Relaxed structures from a DFT study of randomly placed interstitial N atoms in Mo (Im-3m); 12.0 per 100 lattice sites

They can include metastable forms, forms that only their symmetry keeps from distorting, and reference structures, such as a clean host or a free molecule. Many lattices were held, and may come from another functional. Learned potentials proposed many of the starting structures, and made any amorphous part.

A periodic cell (200 Mo and 24 N atoms), relaxed in PBEsol with the lattice free:
224
Lattice="-3.2354 -6.2502 -12.6969 3.2274 -12.5427 6.3715 -14.5506 -1.58 4.7678" pbc="T T T"
Mo -4.855 -7.797 -11.098
Mo -3.326 -6.209 -9.577
Mo -6.456 -9.425 -9.511
Mo -3.318 -9.339 -9.536
Mo -6.482 -6.303 -9.503
Mo -1.53 -14.101 -8.339
Mo -14.559 -7.856 -8.322
Mo -11.27 -7.817 -8.34
Mo -1.755 -10.939 -7.958
Mo -8.065 -11.001 -7.932
Mo -4.877 -10.922 -7.927
Mo -8.063 -7.876 -7.945
Mo -2.046 -7.877 -7.899
Mo -4.988 -7.844 -7.913
Mo -4.893 -4.721 -7.901
N -1.636 -14.087 -6.391
Mo -6.38 -12.482 -6.358
Mo -9.73 -9.413 -6.356
Mo -16.115 -9.273 -6.351
Mo -12.834 -9.206 -6.39
N -11.205 -7.861 -6.386
Mo -9.655 -6.433 -6.393
Mo -12.847 -6.24 -6.416
Mo -0.029 -18.686 -6.294
Mo -6.362 -15.669 -6.337
Mo -3.224 -15.589 -6.328
Mo -9.613 -12.54 -6.344
Mo -3.184 -12.541 -6.342
Mo -13.032 -12.012 -6.342
Mo -6.496 -9.396 -6.335
Mo -3.344 -9.442 -6.303
N -14.437 -7.838 -6.341
Mo -6.514 -6.286 -6.314
Mo -3.385 -6.299 -6.266
Mo -14.639 -13.969 -4.907
Mo -11.677 -13.965 -4.869
Mo -7.969 -17.232 -4.837
N -9.667 -14.096 -4.843
Mo -7.652 -14.101 -4.78
Mo -4.844 -10.954 -4.751
Mo -1.664 -10.963 -4.776
Mo -7.992 -10.942 -4.78
Mo -4.873 -17.252 -4.738
Mo -1.919 -17.201 -4.71
N 0.073 -17.163 -4.719
Mo -4.741 -14.091 -4.707
Mo -11.226 -10.955 -4.72
Mo -14.685 -10.822 -4.687
Mo -4.935 -7.86 -4.732
Mo -1.741 -7.88 -4.715
Mo -8.079 -7.832 -4.698
Mo -4.931 -4.758 -4.714
Mo -1.693 -4.781 -4.735
Mo -8.07 -4.747 -4.723
Mo -1.719 -14.169 -4.444
Mo -11.232 -7.788 -4.412
Mo -14.449 -7.885 -4.349
Mo 0.125 -12.522 -3.602
Mo -9.637 -18.829 -3.347
Mo -12.976 -15.665 -3.264
Mo -9.571 -15.632 -3.29
Mo -9.314 -12.601 -3.291
N -11.329 -12.502 -3.298
Mo -0.085 -9.44 -3.257
Mo -6.367 -18.821 -3.212
Mo -6.342 -15.712 -3.182
Mo -13.318 -12.48 -3.183
Mo -6.306 -12.461 -3.156
Mo -3.269 -9.434 -3.154
Mo 0.14 -15.762 -3.128
Mo -3.265 -15.694 -3.053
Mo -3.277 -12.484 -3.14
Mo -12.606 -9.42 -3.078
Mo -9.562 -9.388 -3.146
Mo -6.444 -9.365 -3.138
Mo -3.292 -6.403 -3.138
Mo -6.493 -6.275 -3.149
Mo -9.766 -6.192 -3.108
N -11.278 -4.641 -3.15
Mo -3.257 -3.544 -3.129
Mo -6.535 -3.166 -3.13
N -14.6 -9.425 -2.994
Mo -16.26 -6.633 -3.034
Mo -12.879 -6.194 -3.05
Mo -11.271 -17.246 -1.986
Mo -8.015 -17.286 -1.774
Mo -11.645 -14.075 -1.763
Mo -1.51 -13.942 -1.802
Mo -14.682 -14.195 -1.68
N -9.617 -14.211 -1.738
Mo -4.791 -17.325 -1.581
N -0.045 -12.361 -1.609
Mo -11.292 -11.057 -1.642
Mo -14.681 -10.972 -1.58
Mo -1.622 -10.977 -1.594
Mo -8.015 -10.897 -1.607
Mo -4.852 -7.856 -1.593
Mo -1.692 -7.865 -1.614
Mo -4.839 -4.755 -1.557
Mo -1.624 -4.738 -1.553
Mo -14.579 -17.218 -1.456
Mo -7.629 -14.112 -1.533
Mo -4.717 -14.07 -1.521
Mo -4.785 -10.889 -1.545
Mo -14.597 -7.921 -1.462
Mo -8.153 -7.757 -1.543
Mo -14.77 -4.703 -1.465
Mo -8.056 -4.719 -1.517
Mo -1.663 -1.557 -1.532
Mo -11.378 -7.893 -1.419
Mo -11.484 -4.678 -1.185
Mo -9.681 -12.624 -0.423
Mo -9.734 -15.672 -0.185
Mo -12.758 -15.687 -0.064
Mo -12.949 -12.518 -0.087
Mo -9.761 -9.457 -0.056
N -8.15 -6.156 -0.075
Mo -12.51 -18.788 -0.012
N -11.108 -17.229 0.012
Mo -6.329 -16.047 -0.036
Mo -0.088 -15.659 -0.002
Mo -6.343 -12.12 0.031
Mo -0.067 -9.458 0.001
Mo -3.207 -9.359 0.039
Mo -6.165 -6.287 0.032
Mo -3.131 -6.308 0.025
Mo 0.044 -6.168 -0.019
Mo -6.359 -3.196 -0.018
Mo -9.706 -3.093 0.035
Mo -0.051 -3.054 0.039
Mo -3.159 -15.664 0.081
N -1.727 -14.169 0.131
N -6.38 -14.086 0.121
Mo -3.201 -12.545 0.098
Mo -12.965 -9.461 0.052
Mo -6.514 -9.24 0.052
Mo -13.133 -6.317 0.079
Mo -10.134 -6.264 0.131
Mo -3.207 -3.19 0.057
Mo -0.076 -12.602 0.369
Mo -8.069 -17.235 1.251
Mo -8.039 -14.054 1.514
N -9.665 -12.54 1.538
N -3.056 -7.76 1.483
N -6.712 -7.71 1.49
Mo -1.147 -7.73 1.53
Mo -8.146 -4.75 1.522
Mo -7.668 -1.639 1.459
Mo -11.205 -14.056 1.614
Mo -11.289 -11.051 1.605
Mo -8.152 -11.067 1.551
Mo -1.643 -10.964 1.612
Mo -14.684 -7.88 1.604
Mo -8.632 -7.791 1.56
Mo -4.79 -4.736 1.636
Mo -1.574 -4.644 1.597
Mo -4.719 -1.609 1.603
Mo -4.938 -14.113 1.662
Mo -4.833 -10.927 1.717
Mo -11.551 -7.939 1.708
Mo -14.641 -4.762 1.656
Mo -11.476 -4.722 1.734
Mo 1.544 -14.112 1.807
Mo -11.388 -17.261 1.992
Mo -4.875 -7.983 1.991
Mo -1.581 -14.136 2.073
N 1.672 -9.387 2.995
Mo -6.375 -3.228 3.144
Mo -9.684 -3.114 3.052
Mo -9.622 -15.709 3.197
Mo -12.979 -15.266 3.158
Mo -6.455 -12.571 3.248
Mo -13.066 -12.488 3.178
Mo -3.249 -12.532 3.239
Mo -13.347 -9.482 3.166
Mo -9.471 -9.452 3.198
N -11.403 -9.445 3.207
Mo -2.93 -9.362 3.186
Mo -13.029 -6.268 3.199
Mo -6.569 -6.304 3.194
Mo -3.148 -6.261 3.166
Mo -9.813 -6.171 3.231
Mo 0.022 -6.173 3.186
Mo -13.089 -3.163 3.201
N -13.031 -17.219 3.333
Mo -6.512 -15.719 3.26
Mo -0.007 -12.174 3.303
Mo -6.832 -9.323 3.265
Mo -0.267 -9.338 3.272
N 0.022 -14.13 3.407
N -4.886 -9.507 3.42
Mo -9.669 -12.643 3.505
Mo -4.823 -14.137 4.749
Mo -11.345 -11.006 4.675
Mo -11.322 -7.857 4.74
Mo -8.068 -4.646 4.708
Mo -8.076 -14.17 4.804
Mo -11.38 -14.148 4.841
Mo -7.982 -11.083 4.798
Mo -4.841 -10.981 4.809
Mo 1.632 -10.896 4.756
Mo -4.802 -7.871 4.824
Mo -1.604 -7.752 4.833
Mo -11.408 -4.625 4.751
Mo -1.567 -14.138 4.894
Mo -1.633 -10.968 4.866
Mo -8.186 -7.707 4.869
Mo -12.914 -12.502 6.35
Mo -9.608 -9.727 6.271
Mo -12.878 -9.465 6.267
N -9.861 -7.753 6.292
Mo -12.965 -6.159 6.345
Mo -9.897 -15.741 6.427
Mo -9.734 -12.695 6.379
Mo -6.427 -12.617 6.382
Mo -3.148 -12.578 6.35
Mo 0.015 -12.511 6.409
Mo -6.472 -9.376 6.427
Mo -7.961 -11.009 7.82
Mo -8.439 -14.193 7.883
N -6.437 -14.143 7.874
Mo -10.933 -11.043 7.895
Mo -11.419 -14.114 8.022
Mo -9.715 -12.557 9.516

A periodic cell (200 Mo and 24 N atoms), relaxed in PBEsol with the lattice free:
224
Lattice="-0.018 -6.3023 -12.8678 -12.6775 -6.3347 3.2151 -6.3197 12.6206 -6.4507" pbc="T T T"
Mo -7.822 4.85 -17.783
N -6.262 6.404 -17.785
Mo -6.254 0.369 -16.188
Mo -12.583 0.086 -16.074
Mo -12.408 3.214 -16.12
Mo -6.366 3.297 -16.095
N -10.948 4.761 -16.101
Mo -15.696 0.046 -16.027
Mo -9.363 3.318 -16.041
Mo -6.311 6.482 -15.818
Mo -7.921 -1.589 -14.59
Mo -4.908 -1.579 -14.571
Mo -17.424 -1.447 -14.589
Mo -17.455 1.598 -14.562
Mo -14.236 -1.467 -14.486
Mo -11.009 -1.19 -14.468
Mo -14.177 1.61 -14.473
Mo -4.734 1.605 -14.522
N -7.765 3.247 -14.507
N -9.375 -0.025 -14.445
Mo -7.886 1.317 -14.406
Mo -10.976 1.667 -14.443
Mo -7.935 5.181 -14.345
Mo -10.953 4.823 -14.145
Mo -12.601 3.179 -13.17
Mo -6.438 -3.224 -12.957
Mo -15.819 -3.087 -13.004
Mo -3.35 -3.122 -12.97
Mo -6.282 3.302 -12.969
Mo -3.171 -6.203 -12.917
Mo -9.588 -3.171 -12.949
Mo -12.63 -2.793 -12.94
Mo -6.291 0.027 -12.853
Mo -3.24 0.044 -12.933
Mo -15.767 0.113 -12.865
Mo -15.799 3.205 -12.897
N -4.771 4.83 -12.869
Mo -9.638 -6.372 -12.765
N -12.784 -4.774 -12.817
Mo -12.635 0.172 -12.825
Mo -9.359 3.202 -12.794
Mo -9.489 6.442 -12.836
Mo -6.241 6.362 -12.753
Mo -9.473 0.108 -12.467
Mo -4.649 -7.795 -11.609
Mo -17.327 -1.506 -11.637
Mo -7.987 -4.777 -11.359
Mo -4.782 -4.722 -11.379
Mo -7.952 -1.655 -11.444
Mo -4.77 -1.601 -11.394
Mo -14.456 -7.924 -11.281
Mo -7.931 -7.9 -11.27
Mo -11.233 -4.788 -11.297
Mo -14.274 -4.723 -11.307
Mo -1.58 -4.722 -11.267
Mo -1.661 -1.555 -11.304
Mo -14.23 -1.466 -11.298
Mo -17.355 1.661 -11.286
Mo -14.221 4.776 -11.308
Mo -7.932 7.969 -11.265
Mo -11.123 -1.495 -11.235
Mo -14.195 1.715 -11.203
Mo -7.808 1.672 -11.193
Mo -11.102 1.761 -11.182
N -12.676 3.271 -11.189
Mo -11.13 4.841 -11.164
Mo -7.93 4.867 -11.181
Mo -11.222 -7.942 -11.114
Mo -4.744 1.687 -11.135
Mo -4.63 4.766 -10.883
Mo -15.899 -3.096 -10.003
Mo -9.611 -3.218 -9.871
Mo -13.104 -9.523 -9.766
Mo -6.296 -6.39 -9.818
Mo -6.363 -3.301 -9.835
Mo -3.209 -3.151 -9.846
Mo -6.32 -0.351 -9.816
Mo -12.798 -6.352 -9.663
Mo -9.537 -6.326 -9.693
Mo -3.193 -6.263 -9.699
Mo -12.733 -3.128 -9.72
Mo -15.86 0.013 -9.654
Mo -3.173 -0.034 -9.712
Mo -18.988 3.122 -9.693
Mo -15.854 3.133 -9.666
Mo -6.302 9.495 -9.663
N -11.136 -9.527 -9.58
Mo -9.165 -9.436 -9.569
Mo -12.719 0.032 -9.607
Mo -9.591 0.013 -9.609
N -6.277 1.594 -9.607
Mo -9.446 3.166 -9.633
Mo -6.388 3.555 -9.572
Mo -9.447 6.312 -9.633
Mo -6.274 6.47 -9.613
Mo -3.103 3.168 -9.268
Mo -12.632 3.218 -9.224
Mo -12.695 6.281 -9.241
Mo -8.011 -1.655 -8.502
Mo -7.969 -4.761 -8.301
Mo -11.178 -4.78 -8.173
Mo -4.769 -4.692 -8.201
Mo -4.789 -1.584 -8.198
Mo -7.9 1.516 -8.151
N -6.233 11.002 -8.218
Mo -11.127 -7.959 -8.072
Mo -7.897 -7.847 -8.078
Mo -14.348 -4.705 -8.11
Mo -1.579 -4.579 -8.073
Mo -11.188 -1.59 -8.121
Mo -1.573 -1.552 -8.126
Mo -17.493 4.636 -8.136
N -15.832 -3.169 -8.021
Mo -14.286 -1.62 -8.013
Mo -14.275 1.531 -8.003
Mo -11.045 1.537 -7.995
Mo -17.41 1.579 -8.011
Mo -4.848 1.589 -8.019
Mo -14.602 4.664 -7.969
Mo -10.668 4.707 -7.989
Mo -7.827 4.83 -7.955
Mo -7.829 7.89 -8.004
Mo -10.953 7.802 -7.945
N -12.638 4.728 -7.779
Mo -4.72 4.752 -7.806
Mo -9.526 -3.177 -6.867
Mo -3.251 -3.144 -6.856
Mo -6.38 -6.179 -6.797
Mo -6.435 -3.116 -6.657
Mo -9.549 -6.341 -6.584
Mo -3.267 -0.094 -6.568
Mo -12.69 -6.348 -6.531
Mo -12.678 -3.226 -6.528
N -7.948 -1.629 -6.502
Mo -9.482 -0.117 -6.486
Mo -12.634 -0.019 -6.455
Mo -9.374 6.333 -6.452
Mo -6.219 9.543 -6.522
Mo -12.714 -9.425 -6.434
Mo -6.441 -0.177 -6.414
Mo -6.766 3.037 -6.41
Mo -15.827 3.069 -6.4
Mo -9.562 3.052 -6.366
N -4.811 3.113 -6.391
Mo -2.869 3.134 -6.405
Mo -6.256 6.415 -6.435
Mo -15.78 -0.005 -6.333
Mo -12.644 3.136 -6.301
Mo -15.736 6.225 -6.266
Mo -12.549 6.226 -6.297
Mo -9.312 9.463 -6.345
Mo -7.902 -4.738 -5.141
Mo -11.05 -4.794 -4.985
Mo -11.066 -7.873 -4.872
Mo -14.238 -4.855 -4.903
N -9.564 -3.269 -4.887
N -3.265 -3.186 -4.886
Mo -4.792 -1.713 -4.867
Mo -1.757 -1.687 -4.889
Mo -11.093 1.5 -4.855
Mo -4.913 1.486 -4.945
Mo -7.795 7.993 -4.896
Mo -4.657 7.996 -4.864
N -6.357 -6.283 -4.805
Mo -4.874 -4.698 -4.845
Mo -11.082 -1.761 -4.768
Mo -14.11 -1.589 -4.812
Mo -8.034 1.397 -4.804
Mo -1.999 1.381 -4.847
Mo -17.337 1.569 -4.791
Mo -14.22 1.601 -4.822
Mo -10.961 4.73 -4.795
Mo -7.866 4.723 -4.777
Mo -4.826 4.653 -4.801
Mo -10.985 7.916 -4.844
Mo -16.984 4.732 -4.745
Mo -14.089 4.733 -4.736
Mo -14.121 7.93 -4.739
Mo -8.059 -1.736 -4.526
Mo -9.411 6.43 -3.558
Mo -12.696 -6.476 -3.252
N -12.605 -1.717 -3.323
Mo -3.309 -0.029 -3.293
Mo -12.721 0.255 -3.263
Mo -3.193 6.305 -3.261
Mo -9.458 -6.375 -3.235
Mo -12.624 -3.674 -3.167
Mo -6.426 -0.252 -3.204
Mo -9.602 -0.065 -3.155
Mo -15.787 0.012 -3.188
Mo -6.478 2.715 -3.236
Mo -15.708 3.135 -3.186
Mo -9.603 3.061 -3.193
Mo -3.262 3.124 -3.249
Mo -12.596 3.239 -3.168
N -6.379 4.694 -3.237
N -7.893 -4.888 -3.131
Mo -6.429 -3.31 -3.019
Mo -9.523 -3.415 -2.891
Mo -3.208 -3.338 -2.925
Mo -11.275 -1.734 -1.709
Mo -4.5 -1.568 -1.669
Mo -1.85 -1.58 -1.664
Mo -4.825 1.521 -1.665
Mo -1.747 1.562 -1.706
N -11.085 3.17 -1.687
N -12.736 -4.931 -1.561
N -6.438 -1.682 -1.63
Mo -14.32 -1.647 -1.621
Mo -8.053 1.468 -1.587
Mo -14.232 1.578 -1.547
Mo -10.801 -4.963 -1.376
Mo -8.374 -1.645 -1.424
Mo -11.204 1.214 -1.445
Mo -7.951 -4.74 -1.128
Mo -12.722 -6.461 -0.101
Mo -12.84 -3.396 -0.053
Mo -5.971 -3.181 -0.059
Mo -6.373 -0.044 -0.115
Mo -12.739 -0.457 0.066
Mo -9.913 -3.155 0.158
N -7.929 -3.191 0.245
Mo -11.1 -4.738 1.741
Mo -12.714 -6.368 2.792

A periodic cell (200 Mo and 24 N atoms), relaxed in PBEsol with the lattice free:
224
Lattice="-0.0177 12.4679 6.4376 -0.0153 6.2213 -12.8486 -16.074 0.0257 -0.0065" pbc="T T T"
Mo -12.84 6.427 -12.486
Mo -4.803 7.841 -11.423
Mo -14.873 7.854 -11.391
Mo -8.008 7.858 -11.397
Mo -1.704 7.717 -11.234
Mo -10.938 7.812 -11.192
N -12.906 8.028 -11.184
Mo -6.421 6.245 -9.987
Mo -0.102 9.382 -9.96
N -1.701 5.97 -9.874
N -4.818 9.189 -9.891
Mo -6.738 9.375 -9.727
Mo -15.902 6.242 -9.593
N -11.228 6.24 -9.557
Mo -3.569 6.188 -9.603
Mo -13.193 6.328 -9.613
Mo -9.259 6.28 -9.57
Mo -9.608 9.336 -9.641
Mo -12.924 9.383 -9.604
Mo -2.949 9.42 -9.507
Mo -3.221 12.426 -9.537
Mo -12.899 12.499 -9.525
N -9.596 7.809 -8.155
Mo -11.255 4.727 -8.06
Mo -8.058 13.969 -8.054
Mo -5.028 14.008 -8.073
Mo -14.43 4.695 -7.975
Mo -7.935 4.694 -7.958
Mo -1.633 4.688 -7.984
N -6.274 6.214 -7.99
Mo -7.627 7.739 -7.961
Mo -11.588 7.751 -8.037
Mo -4.795 7.809 -7.978
N -15.987 9.369 -8.005
Mo -14.431 10.868 -7.955
Mo -8.134 10.979 -7.987
Mo -5.239 10.984 -8.01
N -3.231 10.985 -7.966
N -9.597 12.401 -8.018
Mo -1.642 14.035 -7.967
Mo -14.451 14.071 -8.043
Mo -4.856 4.675 -7.918
Mo -1.554 7.829 -7.915
Mo -14.585 7.86 -7.893
Mo -11.285 10.851 -7.941
Mo -1.239 10.932 -7.9
Mo -11.201 13.671 -7.923
N -11.152 15.638 -7.934
Mo -9.649 9.267 -6.747
Mo -9.655 6.258 -6.48
N -1.653 15.544 -6.542
Mo -15.74 15.71 -6.532
Mo -12.922 6.223 -6.412
Mo -0.028 6.176 -6.386
Mo -3.161 6.294 -6.403
Mo -12.854 9.301 -6.398
Mo -3.245 9.472 -6.388
Mo -12.903 12.45 -6.434
Mo -3.248 12.386 -6.377
Mo -16.003 12.591 -6.351
Mo -3.633 15.415 -6.399
Mo -9.709 15.624 -6.382
Mo -6.418 3.122 -6.286
Mo -6.447 9.347 -6.308
Mo -6.523 12.444 -6.334
Mo -12.659 15.738 -6.336
Mo -6.62 15.487 -6.071
Mo -6.359 6.203 -5.993
Mo -0.043 9.202 -6.026
Mo -9.654 12.482 -6.036
Mo -11.331 4.716 -4.958
Mo -1.613 17.016 -4.971
Mo -4.928 17.153 -4.952
Mo -14.504 4.634 -4.93
N -14.507 12.492 -4.908
Mo -1.599 14.206 -4.852
Mo -14.332 14.45 -4.859
Mo -14.487 17.292 -4.874
Mo -8.39 4.703 -4.823
Mo -4.428 4.66 -4.784
Mo -1.526 4.654 -4.845
Mo -14.467 7.658 -4.752
Mo -11.233 7.783 -4.828
N -9.68 9.291 -4.786
Mo -11.234 10.795 -4.773
N -3.237 10.895 -4.819
Mo -8.11 17.123 -4.791
N -6.407 4.612 -4.661
Mo -8.086 7.803 -4.749
Mo -4.817 7.832 -4.73
Mo -1.644 7.752 -4.718
Mo -14.369 10.542 -4.737
Mo -8.212 10.8 -4.747
Mo -1.261 10.958 -4.72
Mo -8.156 14.013 -4.665
Mo -4.949 13.96 -4.679
Mo -11.242 14.098 -4.741
Mo -11.209 17.261 -4.687
Mo -5.222 10.951 -4.637
Mo -12.91 12.486 -3.581
Mo -12.898 3.106 -3.375
Mo -9.67 3.109 -3.273
Mo -0.057 3.083 -3.314
Mo -12.872 6.241 -3.297
Mo -6.408 3.123 -3.22
Mo -3.177 3.071 -3.215
Mo -9.683 6.245 -3.228
Mo -0.046 6.203 -3.218
Mo -3.2 6.262 -3.156
Mo -12.85 9.282 -3.228
Mo -3.202 9.398 -3.223
Mo -2.862 12.446 -3.224
Mo -15.896 12.544 -3.24
Mo -3.617 15.64 -3.18
Mo -12.774 15.691 -3.187
N -1.647 15.661 -3.198
Mo -6.431 6.166 -3.123
Mo -16.076 9.334 -3.055
Mo -6.498 9.286 -3.121
N -4.863 12.447 -3.088
Mo -9.787 12.491 -3.066
Mo -6.856 12.459 -3.078
Mo -9.642 15.62 -3.134
Mo -6.556 15.585 -3.063
Mo -15.746 15.655 -3.134
Mo -9.687 9.345 -2.819
Mo -14.474 4.641 -2.002
Mo -11.298 4.65 -1.992
Mo -4.831 1.505 -1.653
Mo -1.568 1.548 -1.703
Mo -14.466 1.593 -1.709
Mo -8.093 1.581 -1.695
Mo -11.312 1.684 -1.678
N -12.849 12.528 -1.659
Mo -1.578 14.07 -1.698
Mo -4.776 4.646 -1.58
Mo -8.062 4.667 -1.642
Mo -1.631 4.674 -1.649
Mo -11.283 7.746 -1.625
Mo -8.035 7.747 -1.569
Mo -14.502 7.763 -1.619
Mo -4.803 7.796 -1.59
Mo -1.626 7.795 -1.564
Mo -14.462 10.935 -1.6
Mo -4.85 10.928 -1.591
Mo -1.556 10.92 -1.565
Mo -11.313 10.98 -1.586
Mo -14.415 14.027 -1.558
Mo -11.303 14.044 -1.591
Mo -4.869 13.956 -1.573
Mo -8.115 10.902 -1.498
Mo -8.119 14.07 -1.497
Mo -12.903 9.287 -0.303
Mo -16.064 3.226 -0.165
Mo -3.131 3.122 -0.075
Mo -9.737 3.193 -0.058
Mo -6.481 3.151 -0.117
Mo -9.757 6.208 -0.093
Mo -6.414 6.231 -0.061
Mo -6.424 9.351 -0.072
Mo -9.657 0.081 -0.021
N -14.526 4.716 -0.025
N -11.276 4.701 -0.009
Mo -12.892 6.138 -0.034
Mo -16.057 6.228 0.007
Mo -3.205 6.232 0.016
Mo -3.21 9.344 -0.006
Mo -0.031 9.296 0.019
Mo -16.074 12.459 -0.001
Mo -6.48 12.489 0.043
Mo -3.175 12.453 -0.002
Mo -0.033 15.545 -0.007
Mo -12.885 15.585 0
Mo -9.687 15.601 -0.021
Mo -3.216 15.559 0.002
Mo -12.884 3.271 0.112
Mo -9.694 9.329 0.092
Mo -9.7 12.47 0.079
Mo -12.878 12.461 0.267
Mo -4.842 4.61 1.548
Mo -8.029 4.727 1.508
Mo -1.652 4.723 1.537
Mo -4.797 7.737 1.547
Mo -8.053 7.82 1.486
Mo -1.634 14 1.542
Mo -11.339 7.835 1.562
Mo -1.612 7.79 1.618
Mo -14.447 7.859 1.628
Mo -14.519 10.795 1.617
Mo -11.248 10.846 1.608
Mo -8.08 10.925 1.577
Mo -4.813 10.91 1.555
Mo -1.623 10.872 1.592
Mo -8.063 14.034 1.614
Mo -4.804 13.99 1.608
Mo -14.572 14.051 1.559
Mo -11.234 14.085 1.57
N -12.953 9.317 1.658
Mo -14.502 4.837 1.948
Mo -11.258 4.719 1.97
Mo -6.461 9.341 2.831
Mo -9.584 6.346 2.851
Mo -12.908 12.533 2.899
Mo -6.468 6.248 3.063
Mo -0.046 12.444 3.144
Mo -6.464 12.486 3.132
Mo -3.257 9.3 3.163
Mo -0.015 9.357 3.221
Mo -3.21 12.421 3.165
Mo -9.648 12.489 3.169
Mo -0.036 6.307 3.255
Mo -9.719 9.393 3.279
Mo -12.74 9.37 3.597
N -6.509 9.344 4.804
Mo -1.626 10.83 4.766
Mo -8.045 10.859 4.756
Mo -4.942 10.851 4.786
Mo -14.397 11.042 4.772
Mo -11.284 11.374 4.834
N -12.919 12.661 4.857
N -4.852 12.381 6.241
Mo -16.057 12.537 6.311
Mo -6.799 12.502 6.319
Mo -2.909 12.493 6.311
